Relaxed structures from a DFT study of Ti on Hf's site near the interface of amorphous HfO2 on amorphous SiO2

They can include metastable forms and reference structures, such as a clean host or a free molecule. Learned potentials proposed many of the starting structures, and made any amorphous part.

A periodic cell (Hf39O150Si35Ti, charge -4, net moment 2 μB), relaxed in r2SCAN:
225
Lattice="11 0 0 0 11 0 0 0 24.3671" pbc="T T T"
O 7.12 3.918 0.011
Ti 3.716 10.915 0.001
Si 8.017 2.511 0.152
O 1.181 3.437 0.547
O 0.6 9.002 0.47
O 7.072 1.395 0.886
O 9.357 2.927 0.969
O 8.842 5.955 1.097
Hf 10.635 4.824 1.153
Hf 4.257 7.589 1.198
O 6.267 6.772 1.404
O 2.052 0.165 1.528
O 8.676 8.687 1.488
Hf 0.055 10.63 1.534
O 5.124 9.441 1.574
Hf 7.28 10.289 1.604
O 4.308 1.096 1.661
Hf 2.442 2.195 1.909
O 9.129 0.257 1.979
Hf 7.367 5.331 2.389
O 0.604 6.038 2.405
O 4.159 3.413 2.456
O 2.825 8.815 2.507
O 3.327 6.505 2.61
O 0.288 1.526 2.825
Hf 5.73 2.131 2.822
O 7.381 3.272 2.789
Hf 3.759 10.514 2.884
O 6.036 0.15 3.05
Hf 9.327 2.144 3.029
O 9.795 4.297 3.018
O 0.028 9.08 3.014
O 1.732 3.642 3.404
Hf 9.21 8.233 3.423
Hf 1.536 7.639 3.47
O 7.537 9.352 3.5
Hf 3.692 4.92 3.724
O 5.738 5.254 3.675
O 2.809 1.205 3.817
O 7.971 6.558 3.89
O 8.364 0.9 4.367
Hf 0.197 4.893 4.42
O 10.6 6.976 4.545
O 5.569 1.755 4.826
O 2.007 5.942 4.79
O 4.372 9.993 4.791
Hf 1.283 2.031 4.859
O 10.188 2.815 4.945
Hf 6.382 10.223 4.873
O 2.031 8.662 5.218
Hf 6.476 6.21 5.367
O 6.029 8.241 5.4
O 9.352 8.999 5.371
O 0.273 0.292 5.517
O 3.886 3.862 5.46
O 4.388 6.321 5.586
Hf 9.234 0.098 5.949
O 1.308 3.817 5.907
O 7.371 4.445 5.916
Hf 4.028 8.357 6.125
O 10.109 5.258 6.246
Hf 4.494 2.185 6.396
Hf 9.845 7.282 6.444
Hf 8.972 3.55 6.527
O 2.497 1.57 6.56
O 7.328 10.533 6.639
Hf 2.727 5.144 6.66
Hf 1.061 9.853 6.722
O 7.919 6.83 6.97
O 8.539 1.659 7.064
O 2.922 9.787 7.316
O 4.986 0.445 7.429
O 0.509 7.947 7.35
O 3.165 7.006 7.589
O 10 10.113 7.624
O 6.009 2.74 7.721
O 5.089 8.675 7.884
O 3.437 3.614 8.01
O 0.018 2.904 8.099
O 1.258 5.447 8.127
Hf 6.899 0.848 8.153
O 5.604 5.648 8.301
Hf 1.81 2.079 8.418
O 1.068 0.206 8.456
O 8.775 4.11 8.506
Hf 7.667 5.905 8.782
Hf 4.051 10.352 8.916
Hf 1.724 7.317 9.006
Hf 5.137 3.833 9.243
Hf 10.783 4.546 9.2
O 9.652 6.436 9.179
Hf 4.831 7.335 9.312
O 3.403 1.276 9.503
O 6.152 10.368 9.527
Hf 10.342 10.561 9.542
O 8.463 1.008 9.582
O 3.179 8.62 9.679
O 6.907 7.456 9.801
O 0.446 8.804 9.825
O 3.382 6.057 10.053
O 5.975 2.082 10.178
O 6.901 4.49 10.176
O 1.397 3.478 10.294
Hf 8.013 2.786 10.505
O 9.033 9.184 10.538
O 0.827 6.116 10.591
O 10.995 0.86 10.876
O 9.836 3.632 10.902
Hf 10.26 7.521 10.895
Hf 7.066 9.273 10.901
O 4.013 3.68 11.005
O 5.132 8.3 11.299
O 3.968 10.609 11.301
Hf 4.257 1.67 11.405
Hf 2.484 4.989 11.453
Hf 0.271 2.517 11.793
O 8.923 6.523 12.055
Si 4.191 9.287 12.185
O 7.266 10.749 12.184
O 2.399 1.877 12.335
O 7.945 2.268 12.397
O 0.238 7.94 12.565
O 2.898 8.663 12.948
Si 7.023 1.092 13.033
O 5.471 1.55 12.966
O 0.952 4.272 12.964
O 3.406 5.823 13.039
O 7.221 8.155 13.042
Si 8.35 7.032 13.441
O 5.15 9.696 13.468
O 0.287 1.801 13.697
Si 1.831 1.398 13.796
O 1.999 10.831 13.994
Si 0.005 7.62 14.104
Si 6.111 8.627 14.177
O 9.586 4.112 14.301
O 7.673 5.872 14.342
Si 2.302 9.307 14.321
Si 0.182 4.548 14.38
Si 4.271 5.982 14.366
O 5.296 7.261 14.433
O 9.415 7.817 14.396
O 7.485 0.825 14.581
O 5.064 4.573 14.615
O 0.356 6.133 14.592
O 2.741 2.161 14.88
O 0.975 8.618 14.921
Si 8.392 4.72 15.225
O 6.988 9.331 15.357
O 3.396 9.254 15.513
O 3.402 6.204 15.738
O 7.201 3.768 15.823
O 0.71 3.908 15.771
Si 7.654 10.789 15.785
Si 5.576 3.869 15.983
O 4.904 2.413 16.274
O 9.204 10.812 16.328
Si 3.346 1.972 16.358
O 9.196 5.359 16.475
O 0.271 1.474 16.748
O 3.031 0.478 16.858
Si 3.342 9.908 16.983
O 6.838 0.264 17.096
Si 0.865 2.97 17.064
O 5.024 4.78 17.229
Si 4.133 6.15 17.186
Si 10.031 0.673 17.442
O 2.464 2.906 17.353
O 5.209 7.337 17.413
O 4.751 9.857 17.679
O 2.338 9.03 17.883
Si 8.888 5.723 18.012
O 9.131 1.85 18.139
O 7.509 6.492 18.055
Si 6.15 10.344 18.219
O 3.01 6.415 18.315
O 0.124 3.494 18.416
Si 6.37 7.48 18.541
O 6.978 8.98 18.499
O 10.069 6.628 18.598
O 10.593 10.741 18.647
O 8.675 4.354 18.827
Si 9.66 3.104 19.033
Si 2.574 7.852 18.985
O 5.924 0.166 19.567
O 1.19 7.613 19.696
Si 10.647 7.325 19.937
O 5.866 7.057 20.007
O 3.661 8.376 20.051
Si 9.981 10.347 20.12
O 8.473 10.888 20.102
O 9.924 8.742 20.215
O 9.652 2.82 20.629
Si 7.075 0.463 20.662
O 7.171 2.068 20.733
Si 4.712 7.605 21.042
O 10.486 6.339 21.19
O 10.807 0.028 21.32
Si 8.31 2.851 21.567
O 3.901 6.351 21.649
O 7.747 4.325 21.838
O 5.364 8.618 22.078
O 6.769 10.811 22.055
O 1.078 2.047 22.474
O 1.109 7.77 22.636
Si 0.556 0.504 22.699
O 2.572 4.277 22.732
O 5.176 4.331 22.677
Si 10.75 6.847 22.735
Si 3.857 5.282 22.884
O 1.809 10.417 22.876
O 8.501 2.125 22.999
Si 6.697 4.761 23.007
Si 5.719 9.977 23.024
O 6.845 6.327 23.141
O 9.463 7.709 23.155
Si 1.948 2.986 23.499
Si 1.651 8.924 23.648
O 10.942 5.588 23.703
O 10.718 0.435 24.05
O 6.948 9.333 24.073
O 3.034 2.017 24.177
O 3.171 8.725 24.162
O 3.891 6.067 24.27
Hf 7.924 7.503 24.348

A periodic cell (Hf39O150Si35Ti, charge -4), relaxed in r2SCAN:
225
Lattice="11 0 0 0 11 0 0 0 24.3671" pbc="T T T"
O 7.144 3.922 0.005
Si 8.034 2.507 0.135
Ti 3.73 10.878 0.117
O 0.604 8.999 0.471
O 1.196 3.431 0.553
O 7.086 1.376 0.831
O 9.369 2.925 0.96
O 8.855 5.959 1.094
Hf 10.642 4.819 1.155
Hf 4.28 7.593 1.222
O 6.272 6.753 1.405
O 2.038 0.165 1.498
O 8.682 8.699 1.482
Hf 0.038 10.629 1.535
O 4.342 1.098 1.615
O 5.186 9.416 1.604
Hf 7.27 10.297 1.591
Hf 2.427 2.198 1.919
O 9.129 0.265 1.991
Hf 7.382 5.318 2.386
O 0.617 6.027 2.405
O 4.144 3.406 2.451
O 2.815 8.791 2.488
O 3.359 6.499 2.621
O 0.298 1.524 2.817
Hf 5.725 2.142 2.844
O 7.386 3.25 2.771
Hf 3.726 10.516 2.827
O 6.061 0.177 3.048
Hf 9.334 2.145 3.029
O 9.78 4.307 3.015
O 0.024 9.075 3.014
O 1.725 3.642 3.407
Hf 9.205 8.23 3.42
Hf 1.534 7.634 3.47
O 7.545 9.358 3.499
Hf 3.696 4.912 3.731
O 5.75 5.218 3.674
O 2.816 1.212 3.801
O 7.968 6.553 3.885
O 8.386 0.924 4.375
Hf 0.196 4.886 4.422
O 10.594 6.966 4.541
O 5.566 1.767 4.835
O 2.006 5.936 4.791
O 4.374 9.964 4.774
Hf 1.289 2.027 4.863
O 10.207 2.827 4.937
Hf 6.364 10.206 4.861
O 2.025 8.656 5.214
Hf 6.48 6.194 5.365
O 6.04 8.219 5.396
O 9.355 8.989 5.37
O 0.271 0.291 5.515
O 3.884 3.854 5.463
O 4.391 6.308 5.577
Hf 9.227 0.078 5.942
O 1.314 3.81 5.912
O 7.387 4.43 5.913
Hf 4.032 8.352 6.11
O 10.117 5.251 6.254
Hf 4.494 2.183 6.409
Hf 9.847 7.272 6.443
Hf 8.985 3.535 6.53
O 2.497 1.562 6.561
O 7.318 10.527 6.626
Hf 2.729 5.14 6.662
Hf 1.061 9.847 6.717
O 7.923 6.818 6.967
O 8.547 1.645 7.065
O 0.511 7.94 7.349
O 2.922 9.78 7.31
O 4.986 0.44 7.427
O 3.169 7 7.587
O 10 10.104 7.623
O 6.014 2.734 7.728
O 5.089 8.671 7.876
O 3.44 3.607 8.011
Hf 6.902 0.838 8.146
O 0.015 2.9 8.095
O 1.262 5.441 8.128
O 5.607 5.642 8.295
Hf 1.807 2.073 8.418
O 1.068 0.2 8.453
O 8.775 4.102 8.508
Hf 7.669 5.898 8.78
Hf 4.05 10.346 8.91
Hf 1.726 7.312 9.001
Hf 5.138 3.831 9.247
Hf 10.783 4.542 9.198
O 9.652 6.43 9.18
Hf 4.833 7.331 9.303
O 3.402 1.272 9.5
O 6.153 10.363 9.521
Hf 10.342 10.554 9.539
O 8.461 1.002 9.581
O 3.181 8.614 9.676
O 6.908 7.453 9.795
O 0.447 8.799 9.824
O 3.388 6.05 10.051
O 5.973 2.08 10.183
O 6.9 4.488 10.177
O 1.396 3.474 10.291
Hf 8.012 2.781 10.5
O 9.034 9.178 10.538
O 0.83 6.112 10.588
O 10.995 0.856 10.871
O 9.836 3.627 10.9
Hf 10.262 7.517 10.894
Hf 7.066 9.269 10.897
O 4.011 3.675 11.007
O 5.134 8.296 11.295
O 3.967 10.604 11.295
Hf 4.256 1.665 11.402
Hf 2.484 4.986 11.45
Hf 0.27 2.512 11.79
O 8.922 6.522 12.056
Si 4.192 9.283 12.179
O 7.264 10.747 12.179
O 2.397 1.873 12.332
O 7.945 2.266 12.393
O 0.242 7.931 12.564
O 2.899 8.661 12.945
Si 7.021 1.091 13.027
O 5.468 1.547 12.965
O 0.947 4.269 12.96
O 3.402 5.822 13.039
O 7.223 8.158 13.042
Si 8.351 7.034 13.441
O 5.149 9.696 13.463
O 0.285 1.797 13.695
Si 1.83 1.396 13.793
O 1.999 10.829 13.994
Si 0.009 7.615 14.104
Si 6.109 8.628 14.174
O 9.579 4.115 14.303
O 7.67 5.879 14.345
Si 2.305 9.305 14.317
Si 0.177 4.544 14.377
Si 4.268 5.985 14.365
O 5.293 7.261 14.43
O 9.418 7.817 14.396
O 7.484 0.823 14.575
O 5.061 4.577 14.617
O 0.357 6.128 14.597
O 2.74 2.164 14.876
O 0.981 8.613 14.919
Si 8.389 4.727 15.228
O 6.981 9.332 15.358
O 3.401 9.255 15.509
O 3.4 6.21 15.737
O 7.198 3.776 15.829
O 0.701 3.892 15.763
Si 7.646 10.791 15.782
Si 5.573 3.877 15.987
O 4.9 2.421 16.277
O 9.194 10.809 16.329
Si 3.343 1.976 16.354
O 9.194 5.371 16.476
O 0.263 1.46 16.767
O 3.03 0.482 16.85
Si 3.342 9.913 16.977
O 6.828 0.275 17.089
Si 0.856 2.962 17.06
O 5.02 4.79 17.231
Si 4.128 6.159 17.186
O 2.455 2.904 17.351
O 5.203 7.346 17.419
Si 10.013 0.667 17.451
O 4.746 9.864 17.685
O 2.333 9.038 17.874
Si 8.88 5.729 18.013
O 9.115 1.847 18.144
O 7.505 6.507 18.055
Si 6.145 10.358 18.217
O 3.002 6.424 18.313
O 0.11 3.501 18.402
Si 6.368 7.497 18.541
O 6.978 8.996 18.495
O 10.06 6.624 18.617
O 10.543 10.731 18.665
O 8.657 4.355 18.817
Si 9.649 3.11 19.023
Si 2.567 7.862 18.978
O 5.916 0.182 19.564
O 1.181 7.637 19.688
Si 10.645 7.328 19.949
O 5.871 7.085 20.014
O 3.652 8.383 20.047
Si 9.953 10.341 20.148
O 9.909 8.735 20.241
O 8.439 10.864 20.184
O 9.658 2.838 20.619
Si 7.04 0.491 20.682
O 7.176 2.094 20.711
Si 4.703 7.616 21.038
O 10.523 6.342 21.205
O 10.801 0.034 21.325
Si 8.315 2.87 21.553
O 3.903 6.347 21.634
O 7.746 4.342 21.829
O 5.333 8.636 22.085
O 6.649 10.917 22.091
O 1.067 2.053 22.483
Si 0.541 0.511 22.707
O 5.183 4.354 22.709
Si 10.79 6.849 22.749
O 1.163 7.763 22.659
O 2.595 4.261 22.754
Si 3.857 5.298 22.888
O 1.794 10.432 22.886
O 8.519 2.139 22.977
Si 6.711 4.777 23.012
Si 5.696 9.97 23.05
O 6.861 6.344 23.139
O 9.502 7.713 23.165
Si 1.961 2.967 23.508
O 10.972 5.587 23.713
Si 1.66 8.95 23.655
O 6.97 9.332 24.035
O 10.694 0.433 24.053
O 3.028 1.97 24.185
O 3.865 6.131 24.247
O 3.198 8.838 24.192
Hf 7.951 7.51 24.344

A periodic cell (Hf39O150Si35Ti, charge -4), relaxed in r2SCAN:
225
Lattice="11 0 0 0 11 0 0 0 24.3671" pbc="T T T"
O 7.008 3.71 0.025
Ti 3.535 0.013 0.117
Si 8.039 2.457 0.192
Hf 8.06 7.333 0.384
O 1.22 3.348 0.501
O 0.656 9.004 0.479
O 7.093 1.331 0.921
O 8.823 5.489 1.019
O 9.372 2.826 1.052
Hf 10.688 4.681 1.144
Hf 4.194 7.725 1.076
O 6.104 8.187 1.244
O 8.991 8.881 1.382
Hf 7.311 10.172 1.435
O 1.983 0.255 1.452
Hf 10.954 10.606 1.525
O 4.225 1.206 1.64
Hf 2.459 2.304 1.924
O 9.052 0.241 1.996
O 0.636 5.994 2.325
O 3.418 6.489 2.504
O 3.015 8.827 2.479
O 4.262 3.458 2.598
Hf 5.784 2.033 2.734
O 5.823 10.875 2.781
O 0.153 1.378 2.885
O 7.406 3.198 2.897
Hf 3.661 10.645 2.93
Hf 7.997 5.332 2.969
O 0.165 9.116 2.989
Hf 9.196 2.001 3.076
O 9.775 4.285 3.199
O 1.467 3.545 3.28
Hf 9.255 8.278 3.328
Hf 1.605 7.651 3.393
O 7.523 9.261 3.358
O 6.052 5.556 3.671
O 2.701 1.238 3.78
Hf 4.085 5.127 3.752
O 8.083 0.712 4.306
Hf 0.352 4.987 4.355
O 10.806 7.032 4.443
O 8.291 6.678 4.521
O 5.477 1.551 4.693
O 2.174 5.925 4.692
Hf 6.427 10.202 4.749
Hf 1.142 1.976 4.803
O 4.386 9.981 4.791
O 9.975 2.396 5.066
O 2.075 8.641 5.16
O 9.404 9.097 5.335
O 3.931 3.844 5.386
O 0.265 0.207 5.46
O 6.076 8.261 5.455
O 4.464 6.312 5.577
Hf 6.55 6.268 5.661
O 1.274 3.798 5.799
O 7.443 4.4 5.789
Hf 9.198 0.242 5.923
O 10.134 5.219 6.101
Hf 4.032 8.377 6.092
Hf 9.724 7.269 6.185
Hf 4.452 2.119 6.304
O 2.449 1.553 6.495
Hf 9.005 3.552 6.536
Hf 2.736 5.078 6.598
O 7.265 10.579 6.585
Hf 0.95 9.79 6.67
O 8.417 1.704 7.104
O 7.981 6.816 7.151
O 0.367 7.89 7.238
O 2.799 9.631 7.378
O 4.871 0.413 7.453
O 3.165 6.927 7.519
O 5.908 2.731 7.641
O 9.902 10.196 7.578
O 5.052 8.651 7.881
O 3.395 3.566 7.954
Hf 6.8 0.832 8.13
O 0.026 2.902 8.056
O 1.247 5.42 8.073
O 5.748 5.651 8.148
O 1.005 0.175 8.363
Hf 1.798 2.006 8.37
O 8.793 4.088 8.526
Hf 1.655 7.341 8.806
Hf 7.748 5.885 8.931
Hf 3.989 10.258 8.925
Hf 5.08 3.889 9.215
Hf 10.831 4.507 9.22
Hf 4.867 7.274 9.299
O 9.718 6.331 9.379
O 3.322 1.185 9.5
O 6.097 10.331 9.533
Hf 10.271 10.577 9.486
O 8.427 0.952 9.568
O 3.175 8.427 9.7
O 0.429 8.823 9.712
O 6.907 7.438 9.851
O 3.739 5.717 9.952
O 5.948 2.065 10.082
O 6.859 4.469 10.187
O 1.408 3.488 10.294
Hf 8.008 2.758 10.443
O 1.052 6.214 10.548
O 9.057 9.155 10.55
O 0.017 0.868 10.79
O 9.845 3.575 10.892
Hf 10.377 7.561 10.922
Hf 7.076 9.264 10.889
O 4.006 3.559 11.026
Hf 4.259 1.593 11.349
O 5.141 8.26 11.315
O 3.902 10.521 11.277
Hf 2.565 4.968 11.404
Hf 0.298 2.482 11.782
O 9.031 6.545 12.093
Si 4.196 9.24 12.197
O 7.29 10.746 12.155
O 2.41 1.812 12.327
O 7.92 2.28 12.339
O 0.313 8.003 12.603
O 5.464 1.507 12.924
Si 7.025 1.094 12.982
O 0.961 4.251 12.95
O 3.433 5.826 13.012
O 7.271 8.167 13.022
O 2.945 8.625 13.036
O 5.178 9.704 13.447
Si 8.413 7.067 13.451
O 0.298 1.754 13.683
Si 1.85 1.375 13.797
Si 0.054 7.641 14.131
Si 6.147 8.635 14.143
O 2.043 10.818 14.058
O 9.582 4.13 14.316
Si 4.284 6.013 14.346
Si 0.186 4.548 14.358
O 7.709 5.926 14.359
O 5.325 7.275 14.4
O 9.465 7.863 14.417
Si 2.356 9.298 14.393
O 7.527 0.845 14.518
O 5.068 4.607 14.623
O 0.373 6.132 14.572
O 2.732 2.187 14.878
O 1.032 8.596 14.992
Si 8.405 4.764 15.244
O 7.018 9.339 15.326
O 3.444 9.277 15.6
O 3.43 6.276 15.727
Si 7.632 10.82 15.731
O 7.204 3.823 15.845
O 0.688 3.902 15.759
Si 5.579 3.936 16.004
O 4.879 2.498 16.307
Si 3.329 2.031 16.362
O 9.139 10.865 16.37
O 9.2 5.408 16.501
O 0.221 1.492 16.81
O 6.703 0.325 16.948
O 3.044 0.535 16.87
Si 0.825 2.996 17.073
Si 3.329 9.97 17.051
O 5.048 4.879 17.236
Si 4.173 6.259 17.173
O 2.424 2.94 17.362
O 5.271 7.434 17.382
Si 9.97 0.703 17.493
O 4.687 9.914 17.854
Si 8.903 5.777 18.039
O 2.291 9.125 17.95
O 7.577 6.638 18.097
O 9.09 1.872 18.235
Si 6.128 10.473 18.175
O 3.07 6.546 18.32
O 0.075 3.55 18.41
Si 6.411 7.619 18.523
O 6.995 9.134 18.48
O 10.114 6.619 18.659
O 10.482 10.716 18.672
O 8.625 4.404 18.834
Si 2.568 7.938 19.035
Si 9.628 3.168 19.071
O 6.01 0.434 19.436
O 1.201 7.636 19.755
O 5.891 7.222 19.998
Si 10.66 7.322 20.011
O 3.638 8.469 20.129
Si 9.937 10.338 20.17
O 9.902 8.731 20.283
O 8.438 10.896 20.297
Si 7.051 0.628 20.645
O 9.674 2.948 20.677
O 7.216 2.215 20.792
Si 4.719 7.663 21.048
O 10.835 0.047 21.294
O 10.507 6.322 21.251
O 3.935 6.382 21.616
Si 8.36 2.969 21.657
O 6.423 10.986 21.943
O 7.815 4.44 22.009
O 5.376 8.61 22.172
O 1.093 2.054 22.453
Si 0.521 0.533 22.692
O 2.617 4.285 22.708
O 5.209 4.388 22.663
O 1.118 7.744 22.659
Si 10.792 6.746 22.823
Si 3.886 5.316 22.861
O 1.792 10.467 22.886
O 8.57 2.132 23.027
Si 6.163 9.789 22.984
Si 6.701 4.757 23.182
Si 2.001 2.978 23.448
O 9.503 7.476 23.38
O 6.756 6.277 23.606
Si 1.624 8.954 23.61
O 0.106 5.455 23.726
O 7.498 9.364 23.766
O 10.66 0.424 24.017
O 3.116 2.036 24.124
O 3.18 8.88 24.086
O 3.886 6.143 24.226
O 5.304 10.476 24.157

A periodic cell (Hf39O150Si35Ti, charge -4), relaxed in r2SCAN:
225
Lattice="11 0 0 0 11 0 0 0 24.3671" pbc="T T T"
O 5.296 10.169 0.051
Si 7.963 2.376 0.166
Hf 7.993 7.304 0.157
O 0.743 8.9 0.421
O 1.105 3.31 0.494
Ti 3.494 10.562 0.683
O 7.039 1.257 0.925
Hf 4.265 7.523 0.855
O 9.279 2.81 1.036
Hf 10.588 4.607 1.142
O 1.818 0.341 1.193
O 6.194 7.911 1.183
Hf 10.961 10.552 1.347
O 8.983 8.63 1.369
O 8.666 5.781 1.465
Hf 7.293 10.063 1.47
O 9.051 0.11 1.908
O 4.129 1.028 1.881
Hf 2.431 2.223 1.928
O 3.185 9 1.983
O 0.651 5.907 2.224
O 3.487 6.573 2.451
O 4.267 3.437 2.591
O 0.156 1.33 2.836
Hf 5.709 1.939 2.756
O 0.261 9.167 2.895
O 5.878 10.76 2.899
O 7.424 3.053 2.967
Hf 9.252 1.867 3.051
O 9.864 4.124 3.195
Hf 1.752 7.692 3.177
O 1.544 3.483 3.321
Hf 7.955 4.992 3.268
Hf 9.42 8.315 3.346
O 7.579 9.11 3.275
Hf 3.703 10.448 3.396
Hf 4.084 5.101 3.739
O 6.053 5.53 3.719
O 2.578 1.04 3.837
O 8.2 0.592 4.288
Hf 0.449 5.033 4.26
O 8.463 6.7 4.316
O 10.996 7.16 4.357
O 2.245 5.984 4.582
O 2.682 8.768 4.56
O 5.451 1.702 4.698
Hf 6.68 10.07 4.807
Hf 1.167 1.977 4.893
O 10.048 2.297 5.089
O 4.703 10.134 5.128
O 9.339 9.147 5.246
O 3.865 3.874 5.352
O 6.185 8.143 5.402
O 7.757 4.457 5.475
O 0.354 0.158 5.648
O 4.51 6.269 5.621
O 1.27 3.87 5.762
Hf 6.574 6.226 5.767
Hf 9.262 0.317 5.992
O 10.257 5.347 5.979
Hf 9.881 7.344 6.149
Hf 4.111 8.365 6.116
Hf 4.475 2.196 6.355
O 2.426 1.637 6.594
Hf 9.243 3.618 6.556
Hf 2.735 5.15 6.594
O 7.35 10.659 6.618
O 8.454 1.849 7.052
O 8.123 6.866 7.057
O 0.46 8.077 7.146
Hf 0.911 10.111 7.225
O 2.83 9.695 7.348
O 3.086 7.028 7.403
O 4.93 0.581 7.477
O 5.926 2.95 7.605
O 9.826 10.326 7.717
O 5.154 8.674 7.81
O 0.057 3.067 7.997
O 3.42 3.687 7.967
O 1.248 5.504 8.049
O 5.893 5.758 8.017
Hf 6.826 1.03 8.098
Hf 1.88 2.19 8.494
O 8.858 4.262 8.451
O 0.857 0.473 8.697
Hf 1.674 7.43 8.818
Hf 7.803 6.021 8.9
Hf 4.285 10.195 8.969
Hf 5.117 4.039 9.245
Hf 10.851 4.629 9.258
O 9.793 6.475 9.316
Hf 4.955 7.429 9.402
O 6.365 10.619 9.434
O 3.337 1.2 9.533
O 8.508 1.238 9.577
O 0.398 8.939 9.614
O 3.176 8.46 9.671
Hf 10.022 10.784 9.697
O 3.807 5.757 9.939
O 6.993 7.525 9.89
O 5.955 2.233 10.082
O 6.9 4.629 10.177
O 1.411 3.506 10.285
O 1.075 6.26 10.525
Hf 7.961 2.897 10.59
O 8.974 9.275 10.621
O 9.85 3.667 10.913
Hf 10.316 7.724 10.883
Hf 6.814 9.323 10.873
O 3.982 3.614 11.049
O 10.802 0.832 11.166
Hf 4.229 1.634 11.341
O 4.215 10.486 11.274
Hf 2.612 5.076 11.421
O 5.074 8.047 11.583
Hf 0.292 2.558 11.835
O 8.994 6.598 11.989
O 7.207 10.826 12.171
O 2.379 1.742 12.335
Si 4.223 9.215 12.287
O 7.827 2.369 12.451
O 0.29 7.972 12.582
Si 6.929 1.132 13.035
O 5.38 1.583 12.956
O 1.034 4.3 12.953
O 3.463 5.908 13.041
O 2.838 8.792 13.011
O 7.261 8.192 13.077
Si 8.38 7.045 13.379
O 5.149 9.693 13.577
Si 1.83 1.421 13.844
O 0.322 1.959 13.778
Si 0.028 7.591 14.11
O 7.701 5.839 14.229
Si 6.167 8.635 14.219
O 1.83 10.872 14.185
O 9.631 4.115 14.3
Si 0.238 4.521 14.378
Si 4.31 6.027 14.391
O 9.44 7.766 14.392
Si 2.234 9.354 14.405
O 5.366 7.268 14.539
O 7.362 0.885 14.595
O 5.059 4.594 14.632
O 0.409 6.109 14.587
O 2.8 2.173 14.89
O 0.948 8.584 14.985
Si 8.414 4.744 15.18
O 7.032 9.36 15.401
O 3.338 9.28 15.585
O 7.224 3.81 15.817
O 0.715 3.901 15.806
O 3.427 6.245 15.765
Si 7.633 10.85 15.772
Si 5.601 3.905 15.994
O 9.2 10.955 16.228
O 4.94 2.45 16.312
Si 3.383 2.006 16.379
O 9.177 5.43 16.437
O 3.071 0.527 16.925
O 0.295 1.464 16.869
Si 3.34 9.951 17.04
O 6.878 0.294 17.137
Si 0.888 2.979 17.108
O 5.053 4.822 17.245
Si 4.157 6.19 17.212
Si 9.971 0.706 17.445
O 2.492 2.94 17.37
O 5.241 7.36 17.488
O 4.781 9.857 17.667
Si 8.934 5.778 17.984
O 2.356 9.107 18.004
O 7.566 6.559 18.124
O 9.129 1.89 18.206
Si 6.154 10.378 18.231
O 3.036 6.473 18.349
O 0.158 3.52 18.461
O 10.14 6.686 18.537
Si 6.405 7.517 18.598
O 6.981 9.029 18.578
O 10.29 10.618 18.601
O 8.732 4.418 18.823
Si 9.687 3.155 19.069
Si 2.592 7.887 19.058
O 5.875 0.231 19.556
O 1.219 7.612 19.791
Si 10.662 7.297 19.941
O 5.917 7.092 20.082
O 3.689 8.389 20.144
Si 9.833 10.294 20.135
O 9.928 8.693 20.312
O 8.297 10.711 20.408
Si 6.933 0.498 20.74
O 9.659 2.881 20.669
O 7.187 2.08 20.768
O 10.732 0.176 21.128
O 10.432 6.197 21.097
Si 4.73 7.573 21.093
Si 8.334 2.845 21.617
O 3.912 6.311 21.663
O 7.771 4.315 21.939
O 6.273 0.011 22.115
O 5.401 8.533 22.212
O 1.244 1.814 22.541
O 5.161 4.222 22.542
O 1.539 10.075 22.532
Si 0.502 0.345 22.56
O 2.507 4.192 22.643
Si 10.627 6.562 22.688
O 1.042 7.383 22.702
Si 3.834 5.135 22.8
O 8.509 2.037 23.015
Si 6.637 4.62 23.078
O 9.379 7.441 23.138
Si 6.092 9.73 23.074
Si 2.013 2.885 23.508
O 6.725 6.154 23.464
Si 1.59 8.716 23.453
O 10.653 5.268 23.654
O 10.564 0.227 23.843
O 3.164 8.572 23.826
O 7.497 9.314 23.759
O 3.914 5.84 24.235
O 3.226 2.23 24.312
O 6.984 3.672 24.36
